Relaxed structures from a DFT study of Pt on Mo's site beside an adatom of H in free-standing monolayer 2H-MoS2

They can include metastable forms and reference structures, such as a clean host or a free molecule. Learned potentials proposed many of the starting structures, and made any amorphous part.

A slab (HMo35PtS72, charge +2, net moment 1 μB), relaxed in r2SCAN+rVV10:
109
Lattice="19.0338 0 0 -9.5169 16.4837 0 0 0 19" pbc="T T F"
S 0 2.062 7.232
S 3.202 1.851 7.331
S 1.613 4.677 7.327
S -7.876 15.498 7.315
S -4.733 15.557 7.35
S 6.366 1.834 7.363
S 9.532 1.828 7.39
S 12.702 1.821 7.419
S 15.864 1.764 7.444
S -1.607 4.624 7.37
S 4.782 4.596 7.357
S 7.946 4.576 7.381
S 11.109 4.566 7.396
S 14.27 4.556 7.397
S -3.185 7.332 7.385
S 6.354 7.327 7.388
S 9.519 7.313 7.398
S 12.685 7.31 7.394
S -0.005 7.363 7.366
S 3.185 7.359 7.372
S -4.767 10.063 7.389
S -1.592 10.084 7.384
S 1.589 10.091 7.391
S 4.761 10.078 7.408
S 7.922 10.054 7.421
S 11.088 10.051 7.406
S -6.345 12.789 7.372
S -3.173 12.817 7.381
S 0.004 12.828 7.394
S 3.183 12.827 7.428
S -1.577 15.569 7.382
S 1.598 15.567 7.412
S 6.347 12.812 7.47
S 9.464 12.787 7.457
S 4.778 15.553 7.474
S 8.003 15.563 7.694
Pt 0.311 0.321 8.74
Mo 6.341 0.005 8.925
Mo 7.937 2.744 8.937
Mo -1.572 2.797 8.919
Mo 1.603 2.849 8.86
Mo 4.771 2.759 8.904
Mo 0.01 5.531 8.913
Mo 3.192 5.519 8.915
Mo 6.353 5.49 8.934
Mo 15.85 5.501 8.943
Mo 4.763 8.237 8.948
Mo 14.269 8.236 8.948
Mo -1.592 8.251 8.937
Mo 1.586 8.253 8.935
Mo -3.181 10.989 8.941
Mo -0.007 10.994 8.947
Mo -4.766 13.738 8.928
Mo -1.593 13.739 8.942
Mo 11.108 13.654 8.943
Mo -6.321 16.468 8.884
Mo 9.514 0.002 8.952
Mo 12.68 0 8.99
Mo 11.106 2.742 8.961
Mo 14.284 2.742 8.977
Mo 9.522 5.482 8.95
Mo 12.692 5.483 8.955
Mo 7.931 8.219 8.962
Mo 11.105 8.22 8.958
Mo 9.511 10.945 8.988
Mo 3.167 10.983 8.968
Mo 6.333 10.954 8.993
Mo 12.684 10.973 8.95
Mo 1.578 13.736 8.969
Mo 4.747 13.717 9.022
Mo 7.889 13.631 9.105
Mo 6.304 16.447 9.083
S 3.165 1.845 10.43
S 0.03 1.926 10.424
S -8 15.564 10.393
S 6.335 1.837 10.48
S 9.508 1.832 10.509
S 12.684 1.844 10.535
S 15.891 1.855 10.542
S -1.572 4.616 10.479
S 1.606 4.622 10.466
S 4.762 4.574 10.477
S 7.929 4.568 10.499
S 11.103 4.573 10.514
S 14.279 4.584 10.519
S -3.172 7.331 10.501
S 0 7.34 10.489
S 3.171 7.327 10.492
S 6.34 7.302 10.508
S 9.521 7.301 10.516
S 12.694 7.312 10.513
S 4.736 10.037 10.529
S 7.927 10.022 10.542
S 11.119 10.037 10.524
S -4.758 10.067 10.505
S -1.596 10.077 10.499
S 1.571 10.067 10.508
S -6.328 12.81 10.506
S -3.184 12.826 10.492
S -0.021 12.82 10.51
S 3.135 12.799 10.544
S -4.776 15.579 10.476
S -1.604 15.573 10.496
S 1.557 15.567 10.527
S 6.28 12.723 10.602
S 9.553 12.751 10.567
S 4.683 15.552 10.584
S 7.81 15.454 10.803
H 6.98 14.998 11.768

A slab (HMo35PtS72, charge +2, net moment 1 μB), relaxed in r2SCAN+rVV10:
109
Lattice="19.0338 0 0 -9.5169 16.4837 0 0 0 19" pbc="T T F"
S -7.731 15.453 7.636
S 3.207 1.848 7.725
S 6.376 1.843 7.747
S -0.033 1.913 7.719
S 1.592 4.604 7.744
S -4.658 15.541 7.719
S 9.528 1.839 7.78
S 12.676 1.832 7.821
S -1.615 4.588 7.773
S 4.775 4.596 7.754
S 7.94 4.594 7.773
S 11.097 4.586 7.794
S 14.252 4.571 7.808
S -3.186 7.32 7.786
S -0.003 7.323 7.775
S 3.18 7.333 7.774
S 6.354 7.343 7.784
S 9.512 7.34 7.793
S 12.675 7.329 7.792
S -4.761 10.057 7.781
S -1.58 10.06 7.777
S 1.595 10.072 7.787
S 4.766 10.085 7.807
S 7.932 10.094 7.82
S 11.078 10.083 7.8
S -6.318 12.779 7.768
S -3.143 12.796 7.759
S 0.018 12.811 7.783
S 3.186 12.825 7.83
S -1.549 15.561 7.762
S 1.595 15.565 7.802
S 15.81 1.789 7.871
S 6.344 12.85 7.888
S 9.454 12.865 7.857
S 4.76 15.57 7.883
S 7.966 15.633 8.133
Pt 0.443 0.115 9.145
Mo 6.38 0.004 9.305
Mo 9.516 0.004 9.339
Mo 1.591 2.777 9.281
Mo 4.78 2.753 9.295
Mo 7.935 2.756 9.325
Mo 17.379 2.793 9.349
Mo 0 5.484 9.325
Mo 3.178 5.489 9.317
Mo 6.348 5.502 9.328
Mo 9.512 5.505 9.345
Mo -1.59 8.232 9.336
Mo 1.586 8.232 9.335
Mo 4.761 8.236 9.345
Mo 14.268 8.238 9.345
Mo -3.167 10.978 9.331
Mo 0.001 10.978 9.34
Mo 12.69 10.975 9.341
Mo -7.878 13.72 9.323
Mo -4.72 13.725 9.308
Mo -1.576 13.729 9.326
Mo -6.24 16.449 9.256
Mo 12.65 0.005 9.392
Mo 11.086 2.758 9.358
Mo 14.238 2.759 9.394
Mo 12.674 5.506 9.356
Mo 15.847 5.497 9.35
Mo 7.93 8.247 9.358
Mo 11.096 8.25 9.354
Mo 3.166 10.979 9.365
Mo 6.339 10.977 9.391
Mo 9.517 11.003 9.384
Mo 1.577 13.732 9.363
Mo 4.732 13.732 9.432
Mo 15.745 0.012 9.533
Mo 7.876 13.717 9.511
S -0.031 1.787 10.799
S 3.19 1.821 10.825
S -7.817 15.543 10.826
S 6.348 1.836 10.867
S 9.495 1.838 10.9
S 12.64 1.852 10.942
S -1.584 4.601 10.907
S 1.593 4.56 10.871
S 4.763 4.568 10.872
S 7.923 4.581 10.891
S 11.084 4.593 10.912
S 14.253 4.61 10.926
S -3.176 7.33 10.903
S 0.001 7.312 10.887
S 3.17 7.307 10.889
S 6.342 7.316 10.903
S 9.513 7.326 10.911
S 12.681 7.336 10.911
S 4.74 10.042 10.924
S -4.751 10.069 10.898
S -1.587 10.062 10.893
S 1.573 10.051 10.904
S 7.939 10.059 10.936
S 11.112 10.074 10.92
S -6.299 12.811 10.878
S -3.158 12.812 10.882
S -0.016 12.807 10.902
S 3.126 12.792 10.945
S -4.703 15.563 10.859
S -1.584 15.565 10.883
S 1.537 15.564 10.924
S 15.825 1.896 10.982
S 6.279 12.742 10.997
S 9.556 12.841 10.957
S 4.614 15.555 11.016
H 8.694 16.061 11.301
S 7.534 15.384 11.364

A slab (HMo35PtS72, net moment 1 μB), relaxed in r2SCAN+rVV10:
109
Lattice="19.0338 0 0 -9.5169 16.4837 0 0 0 19" pbc="T T F"
S 3.195 1.843 7.349
S -0.051 1.978 7.302
S -7.751 15.431 7.261
S -4.663 15.532 7.344
S 6.364 1.832 7.379
S 9.521 1.829 7.411
S 12.667 1.823 7.44
S -1.622 4.619 7.378
S 1.59 4.642 7.355
S 4.765 4.593 7.382
S 7.932 4.584 7.403
S 11.094 4.578 7.418
S 14.253 4.58 7.425
S -3.182 7.336 7.404
S -0.003 7.345 7.398
S 3.178 7.348 7.4
S 6.344 7.336 7.412
S 9.508 7.328 7.418
S 12.679 7.325 7.413
S -4.749 10.055 7.402
S -1.575 10.071 7.403
S 1.597 10.084 7.415
S 4.762 10.088 7.432
S 7.917 10.076 7.438
S 11.089 10.066 7.419
S -6.301 12.761 7.373
S -3.138 12.797 7.389
S 0.023 12.816 7.413
S -1.55 15.557 7.395
S 1.598 15.562 7.429
S 15.796 1.81 7.458
S 3.191 12.832 7.452
S 6.353 12.845 7.489
S 9.471 12.817 7.455
S 4.775 15.576 7.489
S 8.056 15.661 7.755
Pt 0.533 0.248 8.743
Mo 4.765 2.748 8.919
Mo 1.572 2.822 8.885
Mo 17.334 2.821 8.948
Mo -0.005 5.507 8.94
Mo 3.172 5.505 8.94
Mo 11.153 13.635 8.931
Mo -4.724 13.717 8.931
Mo -6.248 16.425 8.874
Mo -3.143 16.475 8.935
Mo 7.926 2.746 8.954
Mo 11.083 2.751 8.981
Mo 14.233 2.761 9
Mo -3.181 5.518 8.965
Mo 6.339 5.495 8.955
Mo 9.508 5.495 8.969
Mo 12.673 5.503 8.974
Mo -1.59 8.246 8.96
Mo 1.586 8.247 8.961
Mo 4.756 8.242 8.972
Mo 7.924 8.237 8.98
Mo 11.098 8.238 8.972
Mo 14.273 8.24 8.966
Mo -6.328 10.967 8.96
Mo -3.162 10.978 8.957
Mo 0.004 10.986 8.969
Mo 3.17 10.988 8.991
Mo 6.335 10.979 9.01
Mo 9.511 10.972 8.993
Mo -1.571 13.728 8.957
Mo 1.584 13.734 8.99
Mo 4.75 13.738 9.039
Mo 0.002 16.481 8.97
Mo 3.146 16.479 9.01
Mo 15.781 0.046 9.102
Mo 7.906 13.69 9.094
S -0.045 1.815 10.381
S 3.161 1.816 10.432
S -7.875 15.518 10.406
S 6.331 1.828 10.491
S 9.494 1.832 10.525
S -1.591 4.613 10.522
S 1.582 4.581 10.489
S 4.748 4.564 10.493
S 7.917 4.574 10.515
S 11.086 4.587 10.531
S 14.258 4.611 10.533
S -3.174 7.338 10.525
S -0.002 7.324 10.508
S 3.166 7.317 10.515
S 6.335 7.312 10.526
S 9.512 7.32 10.53
S 12.685 7.331 10.528
S -4.746 10.066 10.521
S -1.584 10.069 10.521
S 1.578 10.063 10.531
S 4.743 10.052 10.548
S 11.116 10.06 10.531
S -6.297 12.797 10.507
S -3.159 12.812 10.506
S -0.008 12.812 10.53
S -4.723 15.555 10.484
S -1.585 15.562 10.513
S 1.555 15.563 10.55
S 12.647 1.844 10.555
S 15.817 1.908 10.575
S 7.93 10.051 10.552
S 3.147 12.807 10.563
S 6.308 12.77 10.605
S 9.566 12.794 10.554
S 4.681 15.572 10.609
S 7.847 15.546 10.759
H 7.044 15.075 11.739

A slab (HMo35PtS72, net moment 1 μB), relaxed in r2SCAN+rVV10:
109
Lattice="19.0338 0 0 -9.5169 16.4837 0 0 0 19" pbc="T T F"
S 3.198 1.845 7.746
S -0.024 2.059 7.664
S 1.607 4.681 7.74
S -7.84 15.455 7.716
S 6.365 1.829 7.776
S 9.532 1.825 7.807
S 12.695 1.815 7.842
S -1.615 4.641 7.776
S 4.773 4.597 7.772
S 7.941 4.578 7.796
S 11.107 4.568 7.815
S 14.267 4.562 7.822
S -3.183 7.34 7.8
S 6.35 7.333 7.805
S 9.516 7.319 7.816
S 12.686 7.316 7.813
S -0.003 7.367 7.784
S 3.183 7.365 7.787
S -4.757 10.06 7.803
S -1.584 10.083 7.799
S 1.594 10.096 7.808
S 4.76 10.089 7.826
S 7.915 10.062 7.845
S 11.093 10.056 7.83
S -6.337 12.772 7.783
S -3.162 12.809 7.795
S 0.015 12.824 7.811
S -4.705 15.54 7.754
S -1.564 15.561 7.794
S 1.604 15.561 7.83
S 15.846 1.775 7.874
S 3.196 12.832 7.858
S 6.364 12.837 7.908
S 9.455 12.78 7.879
S 4.794 15.557 7.907
S 8.084 15.629 8.211
Pt 0.477 0.346 9.148
Mo 7.933 2.743 9.348
Mo -1.64 2.841 9.338
Mo 4.768 2.755 9.313
Mo 1.595 2.865 9.273
Mo 0.005 5.534 9.329
Mo 3.184 5.526 9.328
Mo 6.346 5.491 9.346
Mo -4.753 13.727 9.34
Mo -6.284 16.44 9.287
Mo -3.162 16.478 9.335
Mo 11.1 2.742 9.378
Mo 14.266 2.746 9.402
Mo -3.181 5.518 9.361
Mo 9.517 5.485 9.364
Mo 12.688 5.489 9.372
Mo -4.759 8.24 9.365
Mo 4.758 8.244 9.364
Mo 7.927 8.222 9.379
Mo 11.106 8.222 9.374
Mo -1.589 8.255 9.353
Mo 1.587 8.258 9.35
Mo 9.508 10.945 9.41
Mo -6.327 10.97 9.369
Mo -3.171 10.983 9.356
Mo -0.002 10.993 9.364
Mo 3.167 10.985 9.389
Mo 6.324 10.965 9.415
Mo 11.106 13.598 9.362
Mo -1.583 13.733 9.355
Mo 1.581 13.733 9.389
Mo 0 16.481 9.366
Mo 3.158 16.478 9.414
Mo 7.926 13.633 9.54
Mo 4.754 13.724 9.455
Mo 6.288 16.475 9.53
S 3.163 1.836 10.831
S -0.003 1.927 10.818
S -7.962 15.539 10.789
S 6.332 1.831 10.886
S 9.502 1.83 10.92
S -1.578 4.636 10.909
S 1.6 4.622 10.88
S 4.754 4.571 10.884
S 7.923 4.569 10.908
S 11.098 4.577 10.927
S 14.274 4.596 10.934
S -3.17 7.341 10.919
S 0.002 7.343 10.902
S 3.169 7.33 10.906
S 6.335 7.304 10.92
S 9.518 7.305 10.929
S 12.694 7.318 10.927
S 4.734 10.041 10.949
S 11.127 10.038 10.937
S -4.746 10.065 10.924
S -1.589 10.077 10.916
S 1.572 10.068 10.926
S -6.313 12.798 10.928
S -3.174 12.82 10.904
S -0.017 12.816 10.927
S -4.754 15.566 10.888
S -1.596 15.566 10.909
S 1.554 15.563 10.946
S 12.67 1.841 10.955
S 15.874 1.885 10.971
S 7.919 10.024 10.958
S 6.291 12.726 11.033
S 9.565 12.736 10.995
S 3.138 12.799 10.967
S 4.669 15.556 11.026
H 8.789 16.074 11.201
S 7.649 15.369 11.336

A slab (HMo35PtS72, net moment 3 μB), relaxed in r2SCAN+rVV10:
109
Lattice="19.0338 0 0 -9.5169 16.4837 0 0 0 19" pbc="T T F"
S 3.212 1.853 7.327
S -0.026 2.004 7.27
S -1.61 4.646 7.347
S 1.603 4.657 7.331
S -7.789 15.455 7.265
S -4.68 15.542 7.331
S 6.372 1.834 7.359
S 9.53 1.829 7.388
S 12.689 1.816 7.418
S 4.775 4.6 7.359
S 7.941 4.584 7.38
S 11.105 4.573 7.396
S 14.266 4.563 7.399
S -3.185 7.337 7.382
S 6.35 7.337 7.388
S 9.514 7.328 7.395
S 12.682 7.32 7.391
S -0.003 7.358 7.369
S 3.179 7.353 7.373
S -4.756 10.057 7.382
S -1.584 10.075 7.379
S 1.586 10.083 7.39
S 4.751 10.077 7.407
S 7.918 10.078 7.418
S 11.085 10.07 7.399
S -6.303 12.767 7.351
S -3.147 12.801 7.369
S 0.008 12.815 7.39
S 3.167 12.816 7.428
S 9.459 12.837 7.449
S -1.559 15.558 7.373
S 1.586 15.558 7.407
S 15.85 1.768 7.452
S 6.314 12.817 7.455
S 4.737 15.539 7.452
S 7.996 15.607 7.738
Pt 0.492 0.277 8.738
Mo 7.938 2.748 8.931
Mo 1.611 2.838 8.863
Mo 4.777 2.756 8.899
Mo -1.611 2.853 8.91
Mo -3.181 5.513 8.94
Mo 0 5.527 8.914
Mo 3.18 5.518 8.915
Mo 6.349 5.498 8.931
Mo 9.518 5.493 8.946
Mo -1.591 8.25 8.936
Mo 4.755 8.239 8.948
Mo 14.271 8.239 8.944
Mo 1.584 8.25 8.936
Mo -6.334 10.972 8.94
Mo -3.169 10.98 8.936
Mo -0.006 10.985 8.946
Mo -7.862 13.663 8.911
Mo -4.731 13.721 8.914
Mo -1.58 13.729 8.936
Mo -6.253 16.457 8.862
Mo -3.147 16.478 8.915
Mo -0.004 16.48 8.948
Mo 11.099 2.745 8.957
Mo 14.263 2.745 8.973
Mo 12.686 5.493 8.951
Mo 7.928 8.237 8.957
Mo 11.101 8.237 8.951
Mo 3.156 10.977 8.968
Mo 6.319 10.964 8.989
Mo 9.51 10.977 8.974
Mo 1.568 13.727 8.968
Mo 4.72 13.713 9.02
Mo 3.138 16.471 8.989
Mo 7.836 13.653 9.078
Mo 6.219 16.432 9.078
S 3.179 1.834 10.42
S -0.018 1.864 10.382
S -7.904 15.534 10.387
S 6.341 1.832 10.47
S 9.504 1.832 10.503
S 12.672 1.84 10.529
S 15.879 1.864 10.523
S -1.579 4.629 10.494
S 1.596 4.601 10.464
S 4.758 4.574 10.47
S 7.927 4.575 10.492
S 11.098 4.581 10.507
S 14.273 4.591 10.51
S -3.175 7.336 10.498
S -0.002 7.335 10.487
S 3.166 7.322 10.492
S 6.34 7.313 10.502
S 9.517 7.318 10.507
S 12.688 7.324 10.505
S 4.73 10.038 10.527
S -4.752 10.066 10.499
S -1.592 10.07 10.499
S 1.566 10.06 10.51
S 7.93 10.05 10.529
S 11.113 10.062 10.51
S -6.3 12.802 10.492
S -3.166 12.814 10.487
S -0.021 12.809 10.51
S 3.121 12.789 10.545
S 9.555 12.813 10.527
S -4.733 15.564 10.464
S -1.592 15.563 10.493
S 1.541 15.559 10.527
S 6.264 12.734 10.601
S 4.64 15.537 10.604
S 7.808 15.497 10.738
H 7.016 15.036 11.735

A slab (HMo35PtS72, charge +1, net moment 2 μB), relaxed in r2SCAN+rVV10:
109
Lattice="19.0338 0 0 -9.5169 16.4837 0 0 0 19" pbc="T T F"
S 3.199 1.846 7.321
S -0.031 2.007 7.257
S 1.6 4.653 7.327
S -7.793 15.452 7.258
S -4.687 15.542 7.326
S 6.366 1.833 7.355
S 9.525 1.829 7.386
S 12.68 1.822 7.416
S 15.827 1.79 7.441
S -1.616 4.631 7.353
S 4.772 4.595 7.355
S 7.937 4.581 7.378
S 11.098 4.574 7.393
S 14.257 4.57 7.397
S -3.184 7.335 7.379
S 6.348 7.333 7.386
S 9.511 7.323 7.393
S 12.68 7.32 7.389
S -0.002 7.353 7.368
S 3.181 7.351 7.373
S -4.756 10.057 7.379
S -1.581 10.075 7.378
S 1.595 10.086 7.389
S 4.761 10.083 7.407
S 7.919 10.069 7.416
S 11.088 10.06 7.397
S -6.314 12.767 7.353
S -3.149 12.804 7.368
S 0.016 12.82 7.389
S 3.187 12.828 7.429
S 9.465 12.809 7.441
S -1.559 15.561 7.372
S 1.597 15.564 7.407
S 6.348 12.833 7.466
S 4.771 15.563 7.466
S 8.021 15.619 7.706
Pt 0.448 0.258 8.714
Mo 9.516 0 8.947
Mo 7.931 2.746 8.93
Mo 1.587 2.826 8.856
Mo 4.768 2.752 8.895
Mo 17.391 2.824 8.913
Mo 0.001 5.516 8.911
Mo 3.179 5.509 8.913
Mo 6.344 5.493 8.93
Mo 9.512 5.491 8.945
Mo 15.848 5.511 8.938
Mo -1.59 8.247 8.933
Mo 1.587 8.249 8.934
Mo 4.759 8.239 8.947
Mo 14.271 8.238 8.942
Mo -3.169 10.981 8.933
Mo 0 10.988 8.944
Mo 12.698 10.968 8.938
Mo 11.142 13.647 8.913
Mo -4.738 13.725 8.911
Mo -1.579 13.732 8.934
Mo -6.275 16.443 8.856
Mo -3.155 16.48 8.913
Mo 12.668 -0.002 8.988
Mo 11.092 2.748 8.957
Mo 14.252 2.754 8.974
Mo 12.68 5.495 8.95
Mo 7.926 8.23 8.957
Mo 11.1 8.231 8.95
Mo 3.168 10.984 8.967
Mo 6.333 10.97 8.989
Mo 9.512 10.963 8.975
Mo 1.581 13.734 8.967
Mo 4.748 13.729 9.019
Mo 15.78 0.001 9.086
Mo 7.892 13.663 9.087
S 3.163 1.825 10.412
S -0.022 1.854 10.378
S -7.921 15.536 10.378
S 6.333 1.831 10.469
S 9.498 1.833 10.503
S 12.661 1.846 10.532
S 15.853 1.889 10.541
S -1.582 4.619 10.487
S 1.591 4.591 10.461
S 4.753 4.567 10.469
S 7.921 4.572 10.492
S 11.092 4.582 10.508
S 14.265 4.6 10.512
S -3.174 7.335 10.498
S 0 7.33 10.483
S 3.168 7.319 10.49
S 6.337 7.308 10.503
S 9.515 7.313 10.508
S 12.687 7.324 10.506
S 4.74 10.044 10.526
S 7.93 10.041 10.532
S -4.751 10.066 10.498
S -1.589 10.071 10.495
S 1.574 10.063 10.507
S 11.118 10.052 10.512
S -6.307 12.803 10.487
S -3.168 12.817 10.483
S -0.014 12.814 10.507
S 3.14 12.801 10.541
S 9.563 12.782 10.541
S -4.744 15.564 10.461
S -1.594 15.566 10.489
S 1.552 15.565 10.525
S 6.294 12.749 10.593
S 4.672 15.559 10.593
S 7.83 15.509 10.765
H 7.022 15.042 11.743

A slab (HMo35PtS72, charge +1), relaxed in r2SCAN+rVV10:
109
Lattice="19.0338 0 0 -9.5169 16.4837 0 0 0 19" pbc="T T F"
S 0.003 2.101 7.238
S 1.617 4.697 7.345
S -7.898 15.499 7.346
S 3.199 1.85 7.356
S 6.363 1.83 7.388
S 9.534 1.824 7.413
S 12.708 1.816 7.437
S -1.605 4.639 7.388
S 4.781 4.596 7.379
S 7.947 4.571 7.404
S 11.113 4.562 7.418
S 14.276 4.556 7.417
S -3.183 7.34 7.406
S 6.353 7.325 7.41
S 9.521 7.308 7.42
S 12.691 7.309 7.416
S -0.004 7.376 7.386
S 3.187 7.368 7.392
S 7.918 10.044 7.441
S 11.095 10.044 7.43
S -4.766 10.067 7.411
S -1.593 10.091 7.406
S 1.589 10.098 7.412
S 4.76 10.08 7.426
S -6.361 12.792 7.397
S -3.18 12.821 7.408
S 0.004 12.831 7.417
S 3.187 12.828 7.448
S -4.74 15.554 7.376
S -1.579 15.568 7.407
S 1.603 15.566 7.433
S 15.879 1.769 7.457
S 6.359 12.808 7.49
S 9.468 12.755 7.467
S 4.792 15.551 7.492
S 8.064 15.571 7.748
Pt 0.363 0.383 8.771
Mo 6.338 0.002 8.95
Mo -1.576 2.813 8.936
Mo 4.77 2.759 8.926
Mo 1.602 2.876 8.878
Mo 0.011 5.547 8.932
Mo 3.194 5.53 8.935
Mo -6.328 16.458 8.909
Mo 9.516 -0.001 8.974
Mo 7.938 2.74 8.959
Mo 11.112 2.737 8.981
Mo 14.291 2.738 8.992
Mo -3.181 5.509 8.962
Mo 6.353 5.488 8.955
Mo 9.525 5.477 8.971
Mo 12.698 5.48 8.975
Mo 4.762 8.241 8.969
Mo 7.932 8.212 8.983
Mo 11.109 8.212 8.979
Mo 14.272 8.239 8.97
Mo -1.591 8.259 8.959
Mo 1.587 8.261 8.956
Mo 9.508 10.929 9.008
Mo -3.182 10.991 8.965
Mo -0.007 10.999 8.969
Mo 3.169 10.986 8.988
Mo 6.33 10.952 9.012
Mo 12.69 10.975 8.974
Mo 11.072 13.622 8.973
Mo -4.775 13.738 8.954
Mo -1.594 13.74 8.966
Mo 1.582 13.735 8.99
Mo 4.755 13.714 9.038
Mo 3.173 16.481 9.008
Mo 7.927 13.616 9.113
Mo 6.33 16.445 9.09
S 3.159 1.848 10.448
S -8.032 15.569 10.401
S 6.333 1.835 10.502
S 9.512 1.828 10.529
S 0.037 1.971 10.454
S -1.572 4.628 10.498
S 1.608 4.641 10.486
S 4.76 4.575 10.497
S 7.931 4.565 10.519
S 11.108 4.569 10.533
S 14.285 4.579 10.535
S -3.171 7.336 10.522
S 3.173 7.335 10.513
S 6.339 7.301 10.527
S 9.523 7.296 10.536
S 12.699 7.308 10.533
S 0.001 7.351 10.51
S 11.123 10.028 10.543
S -4.757 10.068 10.529
S -1.595 10.082 10.522
S 1.572 10.074 10.529
S -6.341 12.809 10.533
S -3.189 12.828 10.515
S -0.018 12.823 10.532
S -4.784 15.577 10.501
S -1.604 15.572 10.519
S 1.566 15.566 10.546
S 12.694 1.839 10.552
S 15.905 1.855 10.551
S 4.736 10.041 10.55
S 7.921 10.014 10.562
S 6.299 12.726 10.614
S 9.554 12.719 10.594
S 3.144 12.802 10.563
S 4.706 15.552 10.595
S 7.851 15.452 10.792
H 7.023 15.003 11.762

A slab (HMo35PtS72, charge +1, net moment 2 μB), relaxed in r2SCAN+rVV10:
109
Lattice="19.0338 0 0 -9.5169 16.4837 0 0 0 19" pbc="T T F"
S 3.203 1.849 7.722
S -0.03 2.007 7.667
S 1.602 4.654 7.729
S -7.793 15.453 7.667
S -4.685 15.542 7.728
S 6.37 1.835 7.756
S 9.53 1.831 7.79
S 12.686 1.822 7.826
S -1.617 4.626 7.762
S 4.775 4.598 7.756
S 7.941 4.584 7.781
S 11.102 4.575 7.8
S 14.26 4.566 7.809
S -3.185 7.333 7.786
S 6.352 7.336 7.79
S 9.514 7.326 7.8
S 12.68 7.32 7.798
S -0.003 7.352 7.772
S 3.182 7.353 7.774
S -4.758 10.057 7.786
S -1.582 10.075 7.783
S 1.594 10.087 7.793
S 4.762 10.086 7.812
S 7.922 10.075 7.827
S 11.085 10.065 7.809
S -6.318 12.768 7.762
S -3.151 12.803 7.772
S 0.016 12.819 7.793
S 3.189 12.83 7.84
S -1.557 15.561 7.774
S 1.599 15.563 7.812
S 15.831 1.778 7.863
S 6.349 12.84 7.887
S 9.456 12.819 7.863
S 4.778 15.56 7.887
S 8.028 15.624 8.158
Pt 0.458 0.264 9.12
Mo 9.516 0 9.349
Mo 7.934 2.748 9.332
Mo 1.594 2.83 9.259
Mo 4.772 2.754 9.295
Mo 17.392 2.824 9.326
Mo 0.002 5.516 9.316
Mo 3.182 5.512 9.314
Mo 6.348 5.495 9.332
Mo 15.849 5.51 9.348
Mo -1.591 8.246 9.339
Mo 1.587 8.248 9.337
Mo 4.759 8.24 9.349
Mo 14.271 8.238 9.35
Mo -3.17 10.981 9.339
Mo -0.001 10.987 9.348
Mo 12.698 10.969 9.348
Mo 11.143 13.647 9.325
Mo -4.738 13.726 9.316
Mo -1.58 13.732 9.337
Mo -6.268 16.448 9.259
Mo -3.152 16.482 9.314
Mo 11.095 2.748 9.364
Mo 14.256 2.752 9.39
Mo 9.515 5.492 9.351
Mo 12.682 5.495 9.359
Mo 7.928 8.233 9.364
Mo 11.101 8.233 9.359
Mo 3.166 10.982 9.373
Mo 6.331 10.968 9.398
Mo 9.511 10.969 9.39
Mo 1.578 13.733 9.373
Mo 4.743 13.727 9.438
Mo 3.147 16.481 9.397
Mo 7.887 13.663 9.522
Mo 6.259 16.48 9.522
S 3.171 1.83 10.814
S -0.013 1.87 10.789
S -7.903 15.536 10.787
S 6.336 1.833 10.87
S 9.499 1.833 10.906
S 12.66 1.845 10.942
S -1.58 4.622 10.896
S 1.596 4.595 10.864
S 4.757 4.569 10.87
S 7.922 4.573 10.895
S 11.092 4.582 10.916
S 14.266 4.601 10.923
S -3.173 7.336 10.905
S 0.001 7.33 10.887
S 3.169 7.319 10.892
S 6.338 7.308 10.907
S 9.515 7.313 10.916
S 12.688 7.325 10.915
S 4.736 10.04 10.932
S 7.929 10.04 10.942
S -4.749 10.066 10.905
S -1.589 10.071 10.9
S 1.572 10.061 10.911
S 11.119 10.053 10.922
S -6.303 12.803 10.896
S -3.168 12.818 10.887
S -0.017 12.813 10.911
S -4.739 15.567 10.864
S -1.593 15.567 10.891
S 1.546 15.564 10.931
S 15.859 1.889 10.963
S 6.278 12.728 11.016
S 3.131 12.796 10.951
S 9.566 12.788 10.963
S 4.645 15.556 11.015
H 8.76 16.051 11.21
S 7.602 15.377 11.333
